Relaxed structures: I4/mmm NbPd3(101) on Fddd BaAu2P4(001)

5 cells of NbPd3(101) on 3 of BaAu2P4(001), with [10-1] along [010]; the film is strained by +0.4% and +0.0% in the plane and +0.0% along its normal. The learned potential PET-MAD placed the film on the substrate, for up to three pairs of terminations. DFT then relaxed up to 6 Å on each side of the interface, with the rest of the substrate held and the rest of the film rigid, and the same atoms of each slab alone.

The interface (30 Au, 15 Ba, 20 Nb, 60 P and 60 Pd atoms), relaxed in r2SCAN+rVV10:
185
Lattice="7.1747 5.2573 0 -9.3659 5.2573 0 0 0 53.76" pbc="T T F"
Au -3.839 5.246 6.937
Au 1.675 5.246 6.937
Au -2.178 10.503 6.937
P -0.127 2.303 7.141
P -3.683 2.925 7.119
P 1.831 2.926 7.119
P -3.98 7.561 7.141
P 1.534 7.561 7.141
P -2.022 8.183 7.119
Ba -6.596 5.254 8.731
Ba -1.083 5.254 8.731
Ba 4.431 5.254 8.731
P 0.238 1.708 10.484
P -4.085 3.551 10.484
P 1.428 3.551 10.484
P -3.614 6.966 10.484
P 1.899 6.966 10.484
P -2.424 8.809 10.484
Au -1.923 2.629 10.634
Au -5.775 7.886 10.634
Au -0.262 7.886 10.634
Au -6.609 5.257 12.34
Au -1.096 5.257 12.34
Au 4.418 5.257 12.34
P 0.591 0.924 12.521
P -4.443 4.333 12.521
P 1.07 4.333 12.521
P -3.261 6.181 12.521
P 2.252 6.181 12.521
P -2.782 9.591 12.521
Ba -1.926 2.629 14.232
Ba 3.587 2.629 14.232
Ba -0.265 7.886 14.232
P -4.912 4.972 15.944
P 0.602 4.972 15.944
P 6.115 4.972 15.944
P -8.307 5.542 15.944
P -2.793 5.542 15.944
P 2.72 5.542 15.944
Au -4.683 2.629 16.124
Au 0.831 2.629 16.124
Au -3.022 7.886 16.124
Au -1.926 2.629 17.806
Au 3.587 2.629 17.806
Au -0.265 7.886 17.806
P -7.668 4.972 17.986
P -2.155 4.972 17.986
P 3.359 4.972 17.986
P -5.55 5.542 17.986
P -0.036 5.542 17.986
P 5.477 5.542 17.986
Ba -4.683 2.629 19.698
Ba 0.831 2.629 19.698
Ba -3.022 7.886 19.698
P -7.2 4.333 21.409
P -1.687 4.333 21.409
P 3.827 4.333 21.409
P -6.018 6.181 21.409
P -0.505 6.181 21.409
P 5.009 6.182 21.409
Au 0 0 21.59
Au -3.852 5.257 21.59
Au 1.661 5.257 21.59
Au -4.683 2.629 23.271
Au 0.831 2.629 23.271
Au -3.022 7.886 23.271
P -2.517 1.704 23.452
P -1.335 3.553 23.452
P 4.178 3.553 23.452
P -6.37 6.962 23.452
P -0.856 6.962 23.452
P 0.326 8.81 23.452
Ba 0 0 25.163
Ba -3.852 5.257 25.163
Ba 1.661 5.257 25.163
P -2.985 2.344 26.874
P 2.528 2.344 26.874
P -0.867 2.914 26.874
P -1.324 7.601 26.874
P -4.719 8.171 26.874
P 0.794 8.171 26.874
Au -6.609 5.257 27.055
Au -1.096 5.257 27.055
Au 4.418 5.257 27.055
Au -0.033 0.04 28.67
Au 1.788 5.211 28.757
Au -3.93 5.295 28.785
P -0.214 2.372 28.933
P -3.626 2.944 28.919
P 1.935 2.867 28.944
P 1.459 7.539 28.895
P -1.988 8.224 28.882
P -4.108 7.651 28.966
Ba -1.092 5.438 30.418
Ba -6.79 4.916 30.589
Ba 4.658 5.574 30.794
P 1.13 3.721 32.013
Au 3.207 2.625 32.058
P 1.812 5.745 32.247
P -4.147 3.542 32.276
P -1.855 7.755 32.44
Au 0.5 7.672 32.864
Au -1.856 3.295 32.971
P 0.015 0.254 33.242
P -4.72 6.501 33.383
Pd 3.139 6.923 33.848
Pd 5.216 3.864 33.867
Pd -6.635 5 33.948
Pd -1.662 5.899 33.918
Pd 0.576 2.709 34.004
Nb -3.972 4.394 34.548
Nb 0.866 5.314 34.637
Nb -1.546 8.639 34.668
Nb -1.612 1.158 34.869
Nb 3.09 2.324 34.924
Pd 3.397 4.896 35.623
Pd 1.117 8.066 35.6
Pd -1.33 3.845 35.676
Pd -3.603 7.009 35.662
Pd -8.39 5.957 35.763
Pd -3.49 2.299 36.508
Pd -1.005 6.465 36.496
Pd -3.377 9.603 36.549
Pd 1.23 3.362 36.605
Pd -5.778 5.41 36.55
Pd -0.879 1.75 37.412
Pd -3.151 4.933 37.388
Pd 1.579 5.981 37.355
Pd -5.473 8.064 37.415
Pd -0.723 9.103 37.407
Nb -5.283 3.34 38.25
Nb -0.563 4.429 38.262
Nb 4.174 5.476 38.271
Nb -7.597 6.49 38.292
Nb -2.829 7.531 38.27
Pd -2.696 2.846 39.124
Pd 2.059 3.905 39.147
Pd -4.991 5.99 39.139
Pd -0.245 7.038 39.13
Pd -2.567 10.195 39.134
Pd -0.079 2.327 40.005
Pd -7.133 4.43 40.005
Pd -2.39 5.482 40.005
Pd 2.353 6.533 40.005
Pd -4.702 8.636 40.005
Pd -4.529 3.913 40.88
Pd 0.214 4.965 40.88
Pd 4.957 6.016 40.88
Pd -6.841 7.067 40.88
Pd -2.098 8.119 40.88
Nb -1.924 3.4 41.755
Nb 2.819 4.452 41.755
Nb -8.979 5.503 41.755
Nb -4.236 6.555 41.755
Nb 0.507 7.606 41.755
Pd 0.699 2.896 42.626
Pd -6.356 4.999 42.626
Pd -1.613 6.051 42.626
Pd 3.131 7.102 42.626
Pd -3.924 9.205 42.626
Pd -1.445 1.327 43.471
Pd -3.756 4.482 43.471
Pd 0.987 5.533 43.471
Pd -6.067 7.636 43.471
Pd -1.324 8.688 43.471
Pd -1.161 3.957 44.315
Pd 3.582 5.008 44.315
Pd -8.216 6.06 44.315
Pd -3.472 7.111 44.315
Pd 1.271 8.163 44.315
Nb -3.274 2.409 45.28
Nb 1.469 3.461 45.28
Nb -5.585 5.564 45.28
Nb -0.842 6.615 45.28
Nb -3.154 9.77 45.28
Pd -0.69 1.878 46.043
Pd -3.001 5.032 46.043
Pd 1.742 6.084 46.043
Pd -5.313 8.187 46.043
Pd -0.57 9.238 46.043
Pd -5.106 3.49 46.893
Pd -0.363 4.542 46.893
Pd 4.38 5.593 46.893
Pd -7.418 6.645 46.893
Pd -2.674 7.696 46.893

The strained slab of I4/mmm NbPd3(101) alone (20 Nb and 60 Pd atoms), relaxed in r2SCAN+rVV10:
80
Lattice="7.1747 5.2573 0 -9.3659 5.2573 0 0 0 26.88" pbc="T T F"
Pd 0.669 2.841 6.981
Pd -6.386 4.943 6.981
Pd -1.641 5.995 6.981
Pd 3.101 7.047 6.981
Pd -3.953 9.15 6.981
Nb -1.562 1.211 7.899
Nb -3.873 4.365 7.899
Nb 0.87 5.417 7.899
Nb -6.185 7.519 7.899
Nb -1.441 8.571 7.899
Pd -1.314 3.809 8.573
Pd 3.429 4.86 8.572
Pd -8.369 5.912 8.573
Pd -3.626 6.963 8.572
Pd 1.118 8.014 8.573
Pd -3.43 2.267 9.553
Pd 1.313 3.318 9.553
Pd -5.741 5.421 9.553
Pd -0.999 6.473 9.553
Pd -3.31 9.627 9.553
Pd -0.806 1.758 10.401
Pd -3.118 4.912 10.401
Pd 1.625 5.963 10.402
Pd -5.429 8.066 10.401
Pd -0.686 9.118 10.401
Nb -5.254 3.345 11.296
Nb -0.511 4.397 11.296
Nb 4.232 5.449 11.296
Nb -7.566 6.5 11.296
Nb -2.823 7.551 11.296
Pd -2.64 2.841 12.152
Pd 2.103 3.893 12.152
Pd -4.951 5.996 12.152
Pd -0.208 7.047 12.152
Pd -2.52 10.202 12.152
Pd -0.033 2.329 13.018
Pd -7.087 4.432 13.018
Pd -2.344 5.483 13.018
Pd 2.399 6.535 13.018
Pd -4.655 8.638 13.018
Pd -4.483 3.915 13.893
Pd 0.26 4.966 13.893
Pd 5.003 6.018 13.893
Pd -6.795 7.069 13.893
Pd -2.052 8.121 13.893
Nb -1.878 3.402 14.768
Nb 2.865 4.453 14.768
Nb -8.933 5.505 14.768
Nb -4.19 6.556 14.768
Nb 0.553 7.608 14.768
Pd 0.745 2.898 15.638
Pd -6.309 5.001 15.638
Pd -1.566 6.052 15.638
Pd 3.177 7.104 15.638
Pd -3.878 9.207 15.638
Pd -1.399 1.329 16.483
Pd -3.71 4.483 16.483
Pd 1.033 5.535 16.483
Pd -6.021 7.638 16.483
Pd -1.278 8.689 16.483
Pd -1.115 3.958 17.327
Pd 3.628 5.01 17.327
Pd -8.169 6.061 17.327
Pd -3.426 7.113 17.327
Pd 1.317 8.164 17.327
Nb -3.228 2.411 18.292
Nb 1.515 3.462 18.292
Nb -5.539 5.565 18.292
Nb -0.796 6.617 18.292
Nb -3.108 9.771 18.292
Pd -0.644 1.88 19.056
Pd -2.955 5.034 19.056
Pd 1.788 6.085 19.056
Pd -5.267 8.188 19.056
Pd -0.524 9.24 19.056
Pd -5.06 3.492 19.905
Pd -0.317 4.543 19.905
Pd 4.426 5.595 19.905
Pd -7.372 6.646 19.905
Pd -2.628 7.698 19.905

The interface (30 Au, 15 Ba, 20 Nb, 60 P and 60 Pd atoms), relaxed in r2SCAN+rVV10:
185
Lattice="7.1747 5.2573 0 -9.3659 5.2573 0 0 0 53.76" pbc="T T F"
Au -3.839 5.246 6.785
Au 1.675 5.246 6.785
Au -2.178 10.503 6.785
P -0.127 2.303 6.99
P -3.683 2.925 6.968
P 1.831 2.926 6.968
P -3.98 7.561 6.99
P 1.534 7.561 6.99
P -2.022 8.183 6.968
Ba -6.596 5.254 8.579
Ba -1.083 5.254 8.579
Ba 4.431 5.254 8.579
P 0.238 1.708 10.333
P -4.085 3.551 10.333
P 1.428 3.551 10.333
P -3.614 6.966 10.333
P 1.899 6.966 10.333
P -2.424 8.809 10.333
Au -1.923 2.629 10.482
Au -5.775 7.886 10.482
Au -0.262 7.886 10.482
Au -6.609 5.257 12.189
Au -1.096 5.257 12.189
Au 4.418 5.257 12.189
P 0.591 0.924 12.37
P -4.443 4.333 12.37
P 1.07 4.333 12.37
P -3.261 6.181 12.37
P 2.252 6.181 12.37
P -2.782 9.591 12.37
Ba -1.926 2.629 14.081
Ba 3.587 2.629 14.081
Ba -0.265 7.886 14.081
P -4.912 4.972 15.792
P 0.602 4.972 15.792
P 6.115 4.972 15.792
P -8.307 5.542 15.792
P -2.793 5.542 15.792
P 2.72 5.542 15.792
Au -4.683 2.629 15.973
Au 0.831 2.629 15.973
Au -3.022 7.886 15.973
Au -1.926 2.629 17.654
Au 3.587 2.629 17.654
Au -0.265 7.886 17.654
P -7.668 4.972 17.835
P -2.155 4.972 17.835
P 3.359 4.972 17.835
P -5.55 5.542 17.835
P -0.036 5.542 17.835
P 5.477 5.542 17.835
Ba -4.683 2.629 19.547
Ba 0.831 2.629 19.547
Ba -3.022 7.886 19.547
P -7.2 4.333 21.258
P -1.687 4.333 21.258
P 3.827 4.333 21.258
P -6.018 6.181 21.258
P -0.505 6.181 21.258
P 5.009 6.182 21.258
Au 0 0 21.439
Au -3.852 5.257 21.439
Au 1.661 5.257 21.439
Au -4.683 2.629 23.12
Au 0.831 2.629 23.12
Au -3.022 7.886 23.12
P -2.517 1.704 23.301
P -1.335 3.553 23.301
P 4.178 3.553 23.301
P -6.37 6.962 23.301
P -0.856 6.962 23.301
P 0.326 8.81 23.301
Ba 0 0 25.012
Ba -3.852 5.257 25.012
Ba 1.661 5.257 25.012
P -2.985 2.344 26.723
P 2.528 2.344 26.723
P -0.867 2.914 26.723
P -1.324 7.601 26.723
P -4.719 8.171 26.723
P 0.794 8.171 26.723
Au -6.609 5.257 26.904
Au -1.096 5.257 26.904
Au 4.418 5.257 26.904
Au 0.023 0.06 28.629
Au -3.737 5.266 28.582
Au 1.642 5.312 28.552
P 1.875 2.976 28.749
P -0.245 2.408 28.803
P -3.598 2.917 28.754
P -4.051 7.599 28.775
P 1.439 7.661 28.784
P -1.955 8.232 28.769
Ba 4.351 5.256 30.362
Ba -6.474 5.498 30.45
Ba -0.904 5.649 30.6
P -3.616 4.074 31.586
P 0.561 2.117 32.283
Au -1.883 2.589 32.508
P 2.018 3.784 32.474
P 1.158 7.133 32.58
P -3.658 5.923 32.712
P -2.894 9.479 32.75
Au -5.062 7.984 33.035
Au -0.121 9.124 33.201
Nb -4.412 3.265 33.78
Nb 0.119 4.028 34.14
Nb -7.318 6.551 34.094
Nb -2.34 7.462 34.144
Nb 4.758 5.433 34.183
Pd 0.207 6.705 34.709
Pd -4.582 5.821 34.871
Pd 2.671 3.828 34.997
Pd -2.055 10.118 34.985
Pd -2.102 2.651 35.142
Pd -6.612 4.236 35.822
Pd -1.885 5.291 35.752
Pd 2.806 6.449 35.786
Pd -4.163 8.428 35.86
Pd 0.451 2.148 35.987
Pd -4.015 3.783 36.688
Pd 0.756 4.822 36.685
Pd 5.487 5.804 36.739
Pd -6.294 6.912 36.72
Pd -1.53 7.926 36.681
Nb -3.674 6.376 37.544
Nb 1.054 7.474 37.529
Nb -1.396 3.288 37.617
Nb 3.35 4.313 37.593
Nb -8.377 5.291 37.593
Pd -5.822 4.84 38.445
Pd -1.085 5.883 38.431
Pd 3.658 6.951 38.431
Pd 1.247 2.75 38.49
Pd -3.374 9.024 38.457
Pd -0.902 1.167 39.323
Pd -3.226 4.326 39.326
Pd 1.525 5.388 39.312
Pd -5.517 7.471 39.315
Pd -0.775 8.512 39.324
Pd -0.61 3.806 40.189
Pd 4.133 4.857 40.189
Pd -7.665 5.909 40.189
Pd -2.922 6.96 40.189
Pd 1.821 8.011 40.189
Nb -2.749 2.241 41.064
Nb 1.994 3.293 41.064
Nb -5.06 5.396 41.064
Nb -0.317 6.447 41.064
Nb -2.628 9.602 41.064
Pd -0.142 1.726 41.94
Pd -2.454 4.88 41.94
Pd 2.29 5.931 41.94
Pd -4.765 8.034 41.94
Pd -0.022 9.086 41.94
Pd -4.584 3.32 42.789
Pd 0.159 4.372 42.789
Pd 4.902 5.423 42.789
Pd -6.896 6.475 42.789
Pd -2.153 7.526 42.789
Pd -1.99 2.795 43.633
Pd 2.753 3.847 43.633
Pd -4.302 5.949 43.633
Pd 0.441 7.001 43.633
Pd -1.87 10.155 43.633
Nb 0.625 2.292 44.632
Nb -6.429 4.395 44.632
Nb -1.686 5.446 44.632
Nb 3.057 6.498 44.632
Nb -3.998 8.601 44.632
Pd -3.802 3.893 45.371
Pd 0.941 4.945 45.371
Pd 5.684 5.996 45.371
Pd -6.113 7.048 45.371
Pd -1.37 8.099 45.371
Pd -1.212 3.367 46.259
Pd 3.532 4.418 46.259
Pd -8.266 5.47 46.259
Pd -3.523 6.521 46.259
Pd 1.22 7.572 46.259
Pd 1.37 2.833 47.006
Pd -5.685 4.936 47.006
Pd -0.942 5.987 47.006
Pd 3.801 7.039 47.006
Pd -3.253 9.142 47.006

The strained slab of I4/mmm NbPd3(101) alone (20 Nb and 60 Pd atoms), relaxed in r2SCAN+rVV10:
80
Lattice="7.1747 5.2573 0 -9.3659 5.2573 0 0 0 25.92" pbc="T T F"
Nb -4.68 3.243 6.617
Nb 0.063 4.294 6.617
Nb 4.806 5.346 6.617
Nb -6.991 6.397 6.617
Nb -2.248 7.449 6.617
Pd -2.144 2.672 7.143
Pd 2.599 3.724 7.143
Pd -4.456 5.827 7.143
Pd 0.287 6.878 7.143
Pd -2.024 10.033 7.143
Pd 0.447 2.147 8.067
Pd -6.607 4.25 8.067
Pd -1.864 5.301 8.067
Pd 2.879 6.353 8.067
Pd -4.175 8.456 8.067
Pd -3.948 3.772 9.003
Pd 0.795 4.824 9.003
Pd 5.538 5.875 9.003
Pd -6.259 6.926 9.003
Pd -1.516 7.978 9.003
Nb -1.347 3.259 9.884
Nb 3.396 4.31 9.884
Nb -8.402 5.362 9.884
Nb -3.659 6.413 9.884
Nb 1.084 7.465 9.884
Pd 1.271 2.75 10.729
Pd -5.784 4.853 10.729
Pd -1.041 5.904 10.729
Pd 3.702 6.955 10.729
Pd -3.352 9.058 10.729
Pd -0.866 1.187 11.604
Pd -3.177 4.342 11.604
Pd 1.566 5.393 11.604
Pd -5.489 7.496 11.604
Pd -0.746 8.547 11.604
Pd -0.573 3.825 12.471
Pd 4.17 4.877 12.471
Pd -7.628 5.928 12.471
Pd -2.884 6.98 12.471
Pd 1.859 8.031 12.471
Nb -2.711 2.261 13.347
Nb 2.032 3.313 13.347
Nb -5.023 5.415 13.347
Nb -0.28 6.467 13.347
Nb -2.591 9.621 13.347
Pd -0.105 1.745 14.222
Pd -2.416 4.899 14.222
Pd 2.327 5.951 14.222
Pd -4.728 8.054 14.222
Pd 0.016 9.105 14.222
Pd -4.547 3.34 15.071
Pd 0.196 4.391 15.071
Pd 4.939 5.443 15.071
Pd -6.858 6.494 15.071
Pd -2.115 7.546 15.071
Pd -1.953 2.815 15.915
Pd 2.79 3.866 15.915
Pd -4.264 5.969 15.915
Pd 0.479 7.021 15.915
Pd -1.833 10.175 15.915
Nb 0.663 2.311 16.915
Nb -6.392 4.414 16.915
Nb -1.649 5.466 16.915
Nb 3.094 6.517 16.915
Nb -3.96 8.62 16.915
Pd -3.764 3.913 17.654
Pd 0.979 4.964 17.654
Pd 5.722 6.016 17.654
Pd -6.076 7.067 17.654
Pd -1.333 8.119 17.654
Pd -1.174 3.386 18.542
Pd 3.569 4.438 18.542
Pd -8.229 5.489 18.542
Pd -3.486 6.541 18.542
Pd 1.258 7.592 18.542
Pd 1.407 2.853 19.288
Pd -5.647 4.956 19.288
Pd -0.904 6.007 19.288
Pd 3.839 7.059 19.288
Pd -3.216 9.162 19.288

The interface (30 Au, 15 Ba, 20 Nb, 60 P and 60 Pd atoms), relaxed in r2SCAN+rVV10:
185
Lattice="7.1747 5.2573 0 -9.3659 5.2573 0 0 0 53.76" pbc="T T F"
Au -3.839 5.246 6.868
Au 1.675 5.246 6.868
Au -2.178 10.503 6.868
P -3.683 2.925 7.05
P 1.831 2.926 7.05
P -2.022 8.183 7.05
P -0.127 2.303 7.072
P -3.98 7.561 7.072
P 1.534 7.561 7.072
Ba -6.596 5.254 8.662
Ba -1.083 5.254 8.662
Ba 4.431 5.254 8.662
P 0.238 1.708 10.415
P -4.085 3.551 10.415
P 1.428 3.551 10.415
P -3.614 6.966 10.415
P 1.899 6.966 10.415
P -2.424 8.809 10.415
Au -1.923 2.629 10.565
Au -5.775 7.886 10.565
Au -0.262 7.886 10.565
Au -6.609 5.257 12.271
Au -1.096 5.257 12.271
Au 4.418 5.257 12.271
P 0.591 0.924 12.452
P -4.443 4.333 12.452
P 1.07 4.333 12.452
P -3.261 6.181 12.452
P 2.252 6.181 12.452
P -2.782 9.591 12.452
Ba -1.926 2.629 14.163
Ba 3.587 2.629 14.163
Ba -0.265 7.886 14.163
P -4.912 4.972 15.874
P 0.602 4.972 15.874
P 6.115 4.972 15.874
P -8.307 5.542 15.874
P -2.793 5.542 15.874
P 2.72 5.542 15.874
Au -4.683 2.629 16.055
Au 0.831 2.629 16.055
Au -3.022 7.886 16.055
Au -1.926 2.629 17.737
Au 3.587 2.629 17.737
Au -0.265 7.886 17.737
P -7.668 4.972 17.917
P -2.155 4.972 17.917
P 3.359 4.972 17.917
P -5.55 5.542 17.917
P -0.036 5.542 17.917
P 5.477 5.542 17.917
Ba -4.683 2.629 19.629
Ba 0.831 2.629 19.629
Ba -3.022 7.886 19.629
P -7.2 4.333 21.34
P -1.687 4.333 21.34
P 3.827 4.333 21.34
P -6.018 6.181 21.34
P -0.505 6.181 21.34
P 5.009 6.182 21.34
Au 0 0 21.521
Au -3.852 5.257 21.521
Au 1.661 5.257 21.521
Au -4.683 2.629 23.202
Au 0.831 2.629 23.202
Au -3.022 7.886 23.202
P -2.517 1.704 23.383
P -1.335 3.553 23.383
P 4.178 3.553 23.383
P -6.37 6.962 23.383
P -0.856 6.962 23.383
P 0.326 8.81 23.383
Ba 0 0 25.094
Ba -3.852 5.257 25.094
Ba 1.661 5.257 25.094
P -2.985 2.344 26.805
P 2.528 2.344 26.805
P -0.867 2.914 26.805
P -1.324 7.601 26.805
P -4.719 8.171 26.805
P 0.794 8.171 26.805
Au -6.609 5.257 26.986
Au -1.096 5.257 26.986
Au 4.418 5.257 26.986
Au 1.725 5.252 28.619
Au -0.035 0.025 28.723
Au -3.806 5.253 28.669
P 1.459 7.596 28.845
P -0.244 2.37 28.886
P -3.591 2.902 28.852
P 1.893 2.905 28.862
P -4.084 7.594 28.861
P -1.976 8.2 28.865
Ba -0.931 5.367 30.428
Ba -6.531 5.278 30.532
Ba 4.301 5.195 30.613
P -3.7 3.575 31.754
Au -1.62 2.538 32.241
P 2.166 3.406 32.495
P -3.515 5.617 32.494
Au -5 7.589 32.643
P 0.946 6.575 32.701
P 0.564 1.953 33.036
Au -0.072 8.711 33.1
P -2.796 8.695 33.245
Pd -1.645 6.498 33.548
Pd -4.501 2.797 33.843
Pd 0.228 4.302 33.799
Pd 5.002 5.237 33.86
Pd -6.789 6.033 33.934
Pd 2.92 3.587 34.76
Pd -4.091 5.536 34.753
Pd -1.81 2.525 34.903
Pd -1.698 9.899 34.924
Pd 0.672 6.675 35.01
Nb -3.824 8.205 35.497
Nb 0.756 1.986 35.613
Nb -6.252 4.055 35.705
Nb 3.256 6.126 35.682
Nb -1.52 5.053 35.751
Pd -5.967 6.679 36.522
Pd -3.691 3.51 36.566
Pd 1.099 4.553 36.589
Pd 5.825 5.641 36.57
Pd -1.245 7.756 36.558
Pd 3.705 4.027 37.394
Pd -3.396 6.164 37.4
Pd -1.071 2.991 37.474
Pd -8.112 5.136 37.455
Pd 1.358 7.206 37.515
Pd 1.571 2.492 38.299
Pd -5.506 4.607 38.299
Pd -0.775 5.645 38.293
Pd 3.968 6.681 38.291
Pd -3.078 8.799 38.269
Nb -5.197 7.247 39.139
Nb -0.572 0.92 39.158
Nb -2.904 4.091 39.162
Nb 1.863 5.121 39.155
Nb -0.477 8.302 39.158
Pd -0.281 3.575 40.037
Pd 4.463 4.627 40.037
Pd -7.335 5.678 40.037
Pd -2.592 6.729 40.037
Pd 2.151 7.781 40.037
Pd -2.418 2.009 40.913
Pd 2.325 3.061 40.913
Pd -4.73 5.163 40.913
Pd 0.013 6.215 40.913
Pd -2.298 9.369 40.913
Pd 0.186 1.492 41.788
Pd -2.126 4.646 41.788
Pd 2.617 5.698 41.788
Pd -4.437 7.801 41.788
Pd 0.306 8.852 41.788
Nb -4.25 3.092 42.614
Nb 0.493 4.144 42.614
Nb 5.236 5.195 42.614
Nb -6.562 6.247 42.614
Nb -1.819 7.298 42.614
Pd -1.647 2.572 43.523
Pd 3.096 3.624 43.523
Pd -3.958 5.727 43.523
Pd 0.785 6.778 43.523
Pd -1.527 9.933 43.523
Pd 0.969 2.068 44.381
Pd -6.085 4.171 44.381
Pd -1.342 5.222 44.381
Pd 3.401 6.274 44.381
Pd -3.654 8.377 44.381
Pd -3.452 3.672 45.36
Pd 1.291 4.724 45.36
Pd 6.034 5.775 45.36
Pd -5.763 6.827 45.36
Pd -1.02 7.878 45.36
Nb -0.85 3.16 45.997
Nb 3.893 4.212 45.997
Nb -7.905 5.263 45.997
Nb -3.161 6.314 45.997
Nb 1.581 7.366 45.997
Pd 1.606 2.53 46.963
Pd -5.449 4.633 46.963
Pd -0.706 5.684 46.963
Pd 4.037 6.736 46.963
Pd -3.017 8.839 46.963

The strained slab of I4/mmm NbPd3(101) alone (20 Nb and 60 Pd atoms), relaxed in r2SCAN+rVV10:
80
Lattice="7.1747 5.2573 0 -9.3659 5.2573 0 0 0 26.88" pbc="T T F"
Pd -4.434 2.95 6.974
Pd 0.309 4.001 6.974
Pd 5.052 5.052 6.974
Pd -6.745 6.104 6.974
Pd -2.002 7.155 6.974
Pd -1.785 2.47 7.817
Pd 2.959 3.522 7.817
Pd -4.096 5.625 7.817
Pd 0.647 6.676 7.817
Pd -1.664 9.83 7.817
Nb 0.803 1.939 8.575
Nb -6.252 4.042 8.575
Nb -1.509 5.093 8.575
Nb 3.234 6.145 8.575
Nb -3.82 8.248 8.575
Pd -3.64 3.527 9.537
Pd 1.103 4.578 9.537
Pd 5.846 5.63 9.537
Pd -5.951 6.681 9.537
Pd -1.208 7.732 9.537
Pd -1.053 3.002 10.396
Pd 3.691 4.053 10.396
Pd -8.107 5.105 10.396
Pd -3.364 6.156 10.396
Pd 1.379 7.208 10.396
Pd 1.554 2.484 11.233
Pd -5.5 4.587 11.233
Pd -0.757 5.638 11.233
Pd 3.986 6.689 11.233
Pd -3.069 8.793 11.233
Nb -0.569 0.93 12.099
Nb -2.881 4.084 12.099
Nb 1.863 5.136 12.099
Nb -5.192 7.238 12.099
Nb -0.449 8.29 12.099
Pd -0.269 3.575 12.985
Pd 4.474 4.627 12.985
Pd -7.324 5.678 12.985
Pd -2.581 6.729 12.985
Pd 2.162 7.781 12.985
Pd -2.407 2.009 13.861
Pd 2.336 3.06 13.861
Pd -4.718 5.163 13.861
Pd 0.025 6.215 13.861
Pd -2.287 9.369 13.861
Pd 0.197 1.492 14.736
Pd -2.115 4.646 14.736
Pd 2.628 5.698 14.736
Pd -4.426 7.801 14.736
Pd 0.317 8.852 14.736
Nb -4.239 3.092 15.562
Nb 0.504 4.144 15.562
Nb 5.247 5.195 15.562
Nb -6.55 6.247 15.562
Nb -1.807 7.298 15.562
Pd -1.636 2.572 16.471
Pd 3.107 3.624 16.471
Pd -3.947 5.727 16.471
Pd 0.796 6.778 16.471
Pd -1.516 9.932 16.471
Pd 0.981 2.068 17.329
Pd -6.074 4.171 17.329
Pd -1.331 5.222 17.329
Pd 3.412 6.274 17.329
Pd -3.642 8.377 17.329
Pd -3.441 3.672 18.308
Pd 1.302 4.724 18.308
Pd 6.045 5.775 18.308
Pd -5.752 6.827 18.308
Pd -1.009 7.878 18.308
Nb -0.839 3.16 18.944
Nb 3.904 4.212 18.944
Nb -7.893 5.263 18.944
Nb -3.15 6.314 18.944
Nb 1.593 7.366 18.944
Pd 1.617 2.53 19.91
Pd -5.438 4.633 19.91
Pd -0.695 5.684 19.91
Pd 4.048 6.736 19.91
Pd -3.006 8.839 19.91
